Relaxed structures from a DFT study of the gas-phase protolysis SnCl2 + HCOOH → Sn(HCOO)Cl + HCl

They can include metastable forms and fragments. Learned potentials proposed many of the starting structures.

A free molecule (1 C, 1 Cl, 1 H, 2 O and 1 Sn atoms, singlet), relaxed in ωB97X-D3(BJ):
6
pbc="F F F"
Sn -0.967 0.832 1.161
Cl -2.517 0.659 -0.6
O 0.094 -1.057 0.555
C 0.897 -0.39 -0.16
H 1.704 -0.91 -0.709
O 0.789 0.866 -0.246

The reactants' complex (1 C, 2 Cl, 2 H, 2 O and 1 Sn atoms, singlet), relaxed in ωB97X-D3(BJ):
8
pbc="F F F"
Sn 1.752 0.74 -1.059
Cl 2.373 -0.237 1.019
Cl 0.698 -1.301 -1.906
O -0.266 1.242 -0.037
C -1.067 0.514 0.547
H -1.808 0.94 1.246
O -1.164 -0.775 0.435
H -0.52 -1.121 -0.245
